Relaxed structures from a DFT study of Mg on Ga's site at the Ga core of the perfect 60° dislocation in GaAs (F-43m)

They can include metastable forms and reference structures, such as a clean host or a free molecule. Learned potentials proposed many of the starting structures, and made any amorphous part.

The defect in the dipole's cell (As288Ga287Mg, charge -1), relaxed in r2SCAN:
576
Lattice="18.9511 -19.7375 -0.8986 22.6495 19.7375 0.508 0 0 16.0337" pbc="T T T"
As 24.822 -0.434 -0.231
As 23.013 -3.714 0.009
Ga 18.333 -2.864 0.006
Ga 25.316 -2.875 0.012
Ga 23.176 -6.184 0.132
As 16.103 -3.756 0.087
As 20.648 -16.861 0.211
Ga 23.036 -16.042 0.218
As 25.637 -10.28 0.246
Ga 20.956 -9.476 0.228
As 20.871 -7.002 0.151
As 27.958 -6.923 0.205
Ga 16.279 -6.201 0.215
As 30.336 -3.434 0.189
Ga 16.127 -16.031 0.268
As 16.279 -13.579 0.327
As 23.203 -13.588 0.252
Ga 25.559 -12.771 0.258
Ga 18.588 -12.734 0.26
As 18.63 -10.281 0.259
Ga 27.968 -9.445 0.281
Ga 30.295 -5.993 0.272
Ga 14.054 -9.481 0.395
As 14.016 -7.057 0.392
Ga 11.648 -3.019 0.417
As 11.139 -0.644 0.389
As 11.772 -10.289 0.519
Ga 32.873 -2.738 0.496
Ga 9.477 -6.371 0.622
As 7.163 -7.051 0.726
As 9.473 -3.989 0.745
As 40.428 -0.436 0.665
As 33.502 -0.317 0.742
Ga 35.914 0.447 0.694
As 36.463 2.869 0.84
Ga 5.172 -2.858 0.876
Ga 1.201 0.445 1.049
Ga 32.136 3.971 1.012
Ga 34.442 7.043 0.964
As 5.712 -0.444 1.073
Ga 8.14 0.329 1.067
As 8.826 2.741 1.138
As 29.9 3.112 1.148
As 32.128 6.359 1.063
Ga 27.56 7.077 1.24
Ga 29.813 10.28 1.165
Ga 11.359 3.449 1.266
As 11.318 6.001 1.25
Ga 13.651 6.925 1.326
As 13.659 9.447 1.275
As 27.52 9.497 1.258
Ga 16.002 10.273 1.348
Ga 25.332 13.591 1.34
Ga 25.443 3.744 1.411
As 18.405 6.155 1.407
As 25.312 6.189 1.352
Ga 20.71 6.985 1.402
As 20.669 9.446 1.376
Ga 22.972 10.284 1.35
As 23.027 12.74 1.381
As 16.063 12.762 1.355
Ga 18.423 13.559 1.398
As 25.503 16.042 1.42
As 14.447 -0.545 1.546
As 16.25 2.84 1.463
As 23.209 2.86 1.503
Ga 18.553 3.688 1.491
As 18.621 16.023 1.46
Ga 20.996 16.867 1.467
As 21.362 -0.443 1.748
Ga 16.673 0.392 1.671
Ga 23.617 0.419 1.73
As 28.273 -0.357 1.773
As 19.519 -3.72 2.023
Ga 21.794 -2.887 1.983
Ga 19.707 -6.18 2.148
As 26.602 -3.661 2.062
Ga 14.936 -2.933 2.072
Ga 28.944 -2.773 2.12
Ga 30.267 0.905 2.07
Ga 19.543 -16.018 2.223
Ga 22.048 -12.738 2.243
As 22.097 -10.273 2.246
Ga 24.428 -9.461 2.226
As 17.425 -7.017 2.226
As 24.388 -6.983 2.158
Ga 26.713 -6.144 2.185
As 17.203 -16.88 2.26
As 19.713 -13.562 2.262
Ga 15.185 -12.727 2.345
As 29.134 -10.321 2.3
Ga 17.493 -9.466 2.269
As 31.477 -6.886 2.308
As 15.201 -10.293 2.376
Ga 12.875 -6.265 2.413
As 12.751 -3.852 2.401
Ga 10.633 -9.521 2.544
Ga 33.853 -6.12 2.455
As 34.014 -3.635 2.507
As 10.615 -7.122 2.6
Ga 36.451 -2.859 2.571
As 36.971 -0.43 2.687
Ga 39.356 0.426 2.678
Ga 6.075 -6.21 2.754
Ga 8.462 -3.098 2.791
Ga 32.57 0.732 2.79
As 6.159 -3.78 2.854
Ga 35.464 3.791 2.864
As 35.541 6.213 2.945
As 2.273 -0.416 3.047
As 33.172 3.087 2.983
As 9.049 -0.731 3.094
Ga 4.656 0.426 3.08
As 5.215 2.847 3.114
Ga 7.66 3.615 3.14
Ga 30.994 7.117 3.09
As 30.959 9.517 3.149
Ga 28.758 3.906 3.17
As 7.769 6.106 3.165
As 28.714 6.313 3.227
Ga 10.145 6.886 3.236
As 12.671 2.703 3.308
As 24.11 9.457 3.347
Ga 12.495 10.319 3.262
Ga 26.39 10.307 3.277
As 26.425 12.742 3.328
Ga 13.15 0.232 3.429
As 26.595 2.915 3.422
Ga 14.987 3.64 3.424
As 14.88 6.126 3.354
As 21.881 6.161 3.411
Ga 17.206 6.969 3.397
Ga 24.158 7.008 3.36
As 17.182 9.446 3.361
Ga 19.509 10.267 3.38
As 19.572 12.732 3.399
Ga 21.901 13.567 3.395
Ga 24.434 16.891 3.441
As 19.764 2.857 3.519
Ga 22.037 3.704 3.491
As 22.097 16.024 3.461
As 17.898 -0.448 3.719
Ga 20.157 0.408 3.711
Ga 27.041 0.498 3.724
As 24.822 -0.435 3.778
As 23.014 -3.714 4.02
Ga 18.34 -2.885 4.007
Ga 25.318 -2.875 4.022
Ga 23.181 -6.181 4.149
As 16.102 -3.758 4.095
As 20.649 -16.859 4.22
Ga 23.033 -16.031 4.216
As 23.196 -13.566 4.246
As 25.615 -10.278 4.24
Ga 20.934 -9.459 4.232
As 20.873 -6.995 4.17
As 27.958 -6.923 4.215
Ga 16.276 -6.2 4.232
As 30.335 -3.435 4.197
Ga 16.128 -16.031 4.278
As 16.279 -13.578 4.337
Ga 25.559 -12.77 4.261
Ga 18.587 -12.738 4.276
As 18.624 -10.283 4.278
Ga 27.958 -9.444 4.28
Ga 30.297 -5.994 4.281
Ga 14.075 -9.481 4.396
As 14.016 -7.058 4.399
Ga 11.646 -3.019 4.425
As 11.139 -0.645 4.391
As 11.786 -10.287 4.521
Ga 32.873 -2.737 4.504
Ga 9.476 -6.37 4.63
As 7.161 -7.05 4.734
As 40.429 -0.434 4.673
As 33.503 -0.316 4.75
Ga 35.915 0.448 4.703
As 9.471 -3.988 4.754
As 36.463 2.87 4.848
Ga 5.172 -2.865 4.886
Ga 32.138 3.972 5.019
Ga 34.446 7.045 4.971
As 5.713 -0.454 5.083
Ga 8.138 0.325 5.077
Ga 1.203 0.445 5.057
As 8.83 2.736 5.148
As 32.131 6.36 5.07
As 29.901 3.113 5.156
Ga 27.558 7.077 5.248
Ga 29.807 10.281 5.173
Ga 11.362 3.447 5.275
As 11.323 5.999 5.26
Ga 13.655 6.924 5.336
As 13.668 9.446 5.284
As 27.516 9.497 5.266
Ga 25.331 13.589 5.349
Ga 25.442 3.744 5.42
As 18.405 6.154 5.415
As 25.311 6.189 5.36
Ga 20.71 6.984 5.411
As 20.668 9.446 5.384
Ga 16.007 10.274 5.357
Ga 22.972 10.283 5.359
As 23.027 12.739 5.389
As 16.065 12.762 5.363
Ga 18.424 13.56 5.406
As 25.503 16.039 5.429
As 16.252 2.837 5.469
As 23.208 2.86 5.511
Ga 18.554 3.687 5.498
As 18.622 16.024 5.468
Ga 20.997 16.868 5.476
As 14.447 -0.546 5.554
Ga 16.674 0.389 5.673
Ga 23.617 0.419 5.739
As 21.362 -0.443 5.757
As 28.274 -0.356 5.781
As 19.519 -3.72 6.033
Ga 21.794 -2.887 5.996
As 26.602 -3.66 6.072
Ga 14.937 -2.934 6.082
Ga 28.944 -2.772 6.129
Ga 30.268 0.905 6.078
Ga 19.543 -16.017 6.233
As 22.098 -10.271 6.222
Ga 24.428 -9.46 6.233
As 17.425 -7.016 6.239
As 24.388 -6.981 6.172
Ga 19.707 -6.179 6.175
Ga 26.713 -6.143 6.196
As 17.204 -16.879 6.27
As 19.713 -13.561 6.276
Ga 22.048 -12.736 6.251
As 29.135 -10.32 6.297
Ga 17.494 -9.465 6.298
As 31.477 -6.885 6.317
Ga 15.186 -12.727 6.358
As 15.201 -10.293 6.386
Ga 12.874 -6.265 6.421
As 12.751 -3.852 6.408
Ga 10.632 -9.521 6.543
Ga 33.853 -6.12 6.463
As 34.014 -3.635 6.515
As 10.615 -7.123 6.606
Ga 36.451 -2.859 6.579
As 36.972 -0.429 6.696
Ga 39.356 0.427 6.687
Ga 6.075 -6.21 6.764
Ga 8.462 -3.097 6.801
Ga 32.571 0.732 6.798
As 6.16 -3.78 6.866
Ga 35.465 3.791 6.873
As 33.172 3.088 6.992
As 35.541 6.213 6.953
As 9.053 -0.731 7.103
As 2.272 -0.416 7.056
Ga 4.655 0.426 7.083
As 5.215 2.848 7.11
Ga 7.66 3.615 7.145
Ga 30.994 7.117 7.097
Ga 28.759 3.907 7.177
As 7.768 6.106 7.169
As 28.715 6.314 7.234
Ga 10.144 6.887 7.241
As 30.958 9.518 7.152
As 12.671 2.702 7.318
Ga 12.496 10.319 7.264
Ga 26.391 10.308 7.287
As 26.425 12.743 7.337
Ga 13.148 0.231 7.438
As 26.596 2.916 7.43
Ga 14.989 3.636 7.432
As 14.88 6.123 7.364
As 21.881 6.163 7.42
Ga 17.206 6.968 7.406
Ga 24.159 7.01 7.368
As 17.182 9.446 7.371
As 24.11 9.459 7.356
Ga 19.509 10.266 7.389
As 19.572 12.732 7.407
Ga 21.901 13.567 7.403
Ga 24.433 16.891 7.449
As 19.765 2.861 7.528
Ga 22.038 3.706 7.5
As 22.097 16.024 7.469
As 17.895 -0.435 7.723
Ga 20.159 0.412 7.72
Ga 27.041 0.499 7.733
As 24.823 -0.433 7.787
As 23.014 -3.712 8.03
Ga 18.334 -2.865 8.008
Ga 25.317 -2.873 8.032
As 16.104 -3.758 8.102
As 20.649 -16.86 8.229
Ga 23.036 -16.04 8.214
As 23.202 -13.585 8.242
As 25.638 -10.278 8.234
Ga 20.958 -9.472 8.236
As 20.871 -6.998 8.188
As 27.959 -6.921 8.225
Ga 16.278 -6.202 8.25
Ga 23.176 -6.181 8.165
As 30.336 -3.433 8.205
Ga 16.127 -16.03 8.29
As 16.28 -13.578 8.348
Ga 25.558 -12.769 8.265
Ga 18.588 -12.733 8.293
As 18.632 -10.279 8.298
Ga 27.969 -9.444 8.278
Ga 30.296 -5.992 8.289
Ga 14.054 -9.481 8.397
As 14.014 -7.058 8.406
Ga 11.648 -3.019 8.435
As 11.139 -0.644 8.406
As 11.772 -10.289 8.523
Ga 32.873 -2.737 8.512
Ga 9.477 -6.371 8.639
As 7.163 -7.051 8.743
As 40.428 -0.435 8.682
Ga 35.915 0.448 8.712
As 9.473 -3.989 8.763
As 33.503 -0.317 8.758
Ga 5.172 -2.858 8.895
As 36.463 2.87 8.857
Ga 32.137 3.972 9.027
Ga 34.443 7.044 8.978
As 5.713 -0.444 9.092
Ga 8.141 0.328 9.085
Ga 1.201 0.446 9.066
As 32.128 6.36 9.077
As 8.826 2.741 9.157
As 29.901 3.113 9.164
Ga 29.813 10.281 9.181
Ga 11.359 3.449 9.283
As 11.318 6.001 9.268
Ga 13.651 6.924 9.344
Ga 27.561 7.079 9.256
As 13.66 9.446 9.293
As 27.52 9.498 9.274
Ga 25.445 3.748 9.428
As 18.405 6.155 9.424
As 25.312 6.193 9.369
Ga 20.71 6.985 9.419
As 20.669 9.446 9.393
Ga 16.002 10.273 9.366
Ga 22.972 10.284 9.368
As 23.027 12.74 9.398
As 16.063 12.762 9.372
Ga 18.423 13.56 9.414
Ga 25.332 13.591 9.358
As 25.503 16.041 9.438
As 16.252 2.837 9.479
As 23.211 2.867 9.519
Ga 18.554 3.688 9.507
As 18.621 16.023 9.476
Ga 20.996 16.867 9.484
As 14.447 -0.546 9.563
Ga 16.675 0.388 9.685
Ga 23.621 0.427 9.747
As 21.366 -0.434 9.765
As 28.274 -0.355 9.789
As 19.51 -3.686 10.026
Ga 21.796 -2.877 10.005
As 26.604 -3.658 10.08
Ga 14.939 -2.933 10.09
Ga 28.944 -2.772 10.136
Ga 30.268 0.905 10.085
Ga 19.543 -16.007 10.241
Ga 22.061 -12.724 10.232
As 22.14 -10.294 10.184
Ga 24.426 -9.476 10.211
As 17.433 -7.021 10.247
As 24.382 -6.986 10.184
Ga 19.705 -6.134 10.184
Ga 26.702 -6.144 10.203
As 17.204 -16.882 10.279
As 19.717 -13.555 10.289
As 29.121 -10.318 10.312
Ga 17.468 -9.479 10.318
As 31.474 -6.886 10.325
Ga 15.179 -12.727 10.367
As 15.176 -10.293 10.379
Ga 12.877 -6.268 10.43
As 12.754 -3.854 10.417
Ga 33.851 -6.121 10.471
As 34.013 -3.636 10.523
Ga 10.638 -9.521 10.556
As 10.617 -7.123 10.615
Ga 36.45 -2.86 10.587
As 36.97 -0.431 10.705
Ga 39.355 0.426 10.695
Ga 6.076 -6.209 10.772
Ga 8.463 -3.097 10.809
Ga 32.57 0.732 10.805
As 6.16 -3.779 10.873
Ga 35.462 3.79 10.881
As 33.17 3.087 11
As 35.536 6.211 10.96
As 9.05 -0.73 11.113
As 2.272 -0.413 11.064
Ga 4.654 0.437 11.095
As 5.207 2.861 11.126
Ga 30.996 7.118 11.106
Ga 7.654 3.621 11.154
Ga 28.763 3.912 11.186
As 7.76 6.112 11.181
As 28.717 6.318 11.243
As 30.962 9.519 11.163
As 12.669 2.704 11.326
Ga 10.137 6.89 11.25
Ga 12.486 10.318 11.276
Ga 26.393 10.308 11.295
As 26.426 12.743 11.345
Ga 13.15 0.233 11.446
As 26.6 2.925 11.438
Ga 14.987 3.638 11.44
As 14.879 6.125 11.372
As 21.882 6.164 11.428
Ga 17.205 6.968 11.415
Ga 24.16 7.011 11.377
As 17.18 9.446 11.379
As 24.112 9.459 11.364
Ga 19.508 10.267 11.397
As 19.571 12.732 11.416
Ga 21.9 13.568 11.412
As 19.765 2.862 11.537
Ga 22.038 3.707 11.509
As 22.097 16.025 11.478
Ga 24.433 16.893 11.458
As 17.897 -0.439 11.737
Ga 20.159 0.414 11.728
Ga 27.048 0.51 11.741
As 24.83 -0.417 11.794
As 23.033 -3.684 12.036
Ga 18.338 -2.873 12.025
Ga 25.329 -2.853 12.039
As 16.105 -3.757 12.111
As 20.648 -16.855 12.237
Ga 23.03 -16.012 12.233
As 20.861 -6.901 12.174
As 27.953 -6.923 12.232
Ga 16.281 -6.202 12.249
Ga 23.159 -6.147 12.164
As 30.333 -3.436 12.214
Ga 16.112 -16.047 12.296
As 23.185 -13.551 12.263
Ga 25.547 -12.761 12.277
Ga 18.548 -12.737 12.295
As 18.553 -10.32 12.305
As 25.6 -10.272 12.256
Mg 20.934 -9.446 12.251
Ga 27.941 -9.447 12.296
Ga 30.291 -5.995 12.298
As 16.257 -13.605 12.355
Ga 14.069 -9.483 12.412
As 14.018 -7.059 12.416
Ga 11.649 -3.02 12.442
As 11.14 -0.646 12.41
As 11.781 -10.288 12.537
Ga 32.869 -2.74 12.521
Ga 9.478 -6.371 12.647
As 40.429 -0.434 12.69
Ga 35.907 0.442 12.72
As 7.164 -7.05 12.752
As 9.474 -3.989 12.771
As 33.496 -0.32 12.767
Ga 5.172 -2.858 12.902
As 36.451 2.859 12.865
Ga 32.137 3.971 13.036
Ga 34.444 7.044 12.988
As 5.711 -0.444 13.1
Ga 8.137 0.33 13.094
Ga 1.202 0.45 13.074
As 32.13 6.359 13.087
As 8.824 2.743 13.164
As 29.901 3.113 13.173
Ga 29.813 10.281 13.19
Ga 11.357 3.45 13.291
As 11.315 6.002 13.276
Ga 27.561 7.079 13.265
As 13.659 9.446 13.301
As 27.52 9.498 13.283
Ga 25.444 3.748 13.437
As 18.405 6.155 13.432
As 25.313 6.193 13.378
Ga 13.649 6.924 13.352
Ga 20.71 6.985 13.428
As 20.669 9.447 13.401
Ga 16.001 10.273 13.374
Ga 22.972 10.284 13.376
As 23.027 12.74 13.406
As 16.063 12.762 13.38
Ga 18.423 13.56 13.423
Ga 25.332 13.591 13.366
As 25.503 16.042 13.446
As 16.251 2.839 13.488
As 23.21 2.866 13.528
Ga 18.553 3.689 13.516
As 18.62 16.024 13.485
Ga 20.996 16.868 13.492
As 14.447 -0.545 13.572
Ga 16.674 0.391 13.693
As 21.364 -0.435 13.773
As 28.274 -0.356 13.798
Ga 23.62 0.426 13.755
Ga 21.794 -2.879 14.008
As 19.51 -3.69 14.063
As 26.604 -3.658 14.087
Ga 14.939 -2.932 14.097
Ga 28.945 -2.773 14.147
Ga 30.267 0.906 14.098
Ga 19.543 -16.008 14.249
As 24.381 -6.988 14.178
Ga 19.707 -6.143 14.166
Ga 26.701 -6.145 14.21
As 17.204 -16.882 14.285
As 19.717 -13.557 14.284
Ga 22.062 -12.728 14.297
As 22.14 -10.3 14.319
As 29.12 -10.318 14.319
Ga 17.459 -9.48 14.289
Ga 24.426 -9.477 14.28
As 17.432 -7.021 14.251
As 31.474 -6.886 14.333
Ga 15.178 -12.729 14.372
As 15.173 -10.295 14.417
Ga 12.877 -6.267 14.437
As 12.754 -3.853 14.426
Ga 33.85 -6.121 14.48
As 34.012 -3.636 14.531
Ga 10.638 -9.522 14.565
As 10.617 -7.123 14.624
Ga 36.45 -2.86 14.596
As 36.97 -0.431 14.712
Ga 39.355 0.426 14.704
Ga 6.076 -6.208 14.78
Ga 8.464 -3.096 14.817
Ga 32.569 0.731 14.817
As 6.16 -3.778 14.881
Ga 35.461 3.789 14.891
As 33.169 3.086 15.01
As 35.535 6.21 14.972
As 9.053 -0.73 15.119
As 2.272 -0.413 15.072
Ga 4.653 0.437 15.101
As 5.207 2.861 15.132
Ga 30.995 7.116 15.115
Ga 7.654 3.621 15.164
Ga 28.759 3.907 15.194
As 7.76 6.112 15.186
As 30.962 9.517 15.172
As 12.669 2.704 15.334
As 28.715 6.314 15.252
Ga 10.137 6.89 15.26
Ga 12.485 10.318 15.283
Ga 26.393 10.309 15.304
As 26.596 2.916 15.447
Ga 14.986 3.639 15.449
As 14.878 6.125 15.38
As 21.882 6.163 15.437
Ga 17.205 6.968 15.423
Ga 24.159 7.01 15.386
As 17.18 9.446 15.387
As 24.112 9.459 15.373
Ga 19.508 10.267 15.405
As 19.571 12.732 15.424
As 26.426 12.743 15.353
Ga 21.9 13.568 15.42
Ga 13.147 0.233 15.454
As 19.765 2.862 15.545
Ga 22.038 3.707 15.517
As 22.097 16.025 15.486
Ga 24.433 16.893 15.466
As 17.894 -0.432 15.749
Ga 20.158 0.413 15.736
Ga 27.041 0.498 15.749
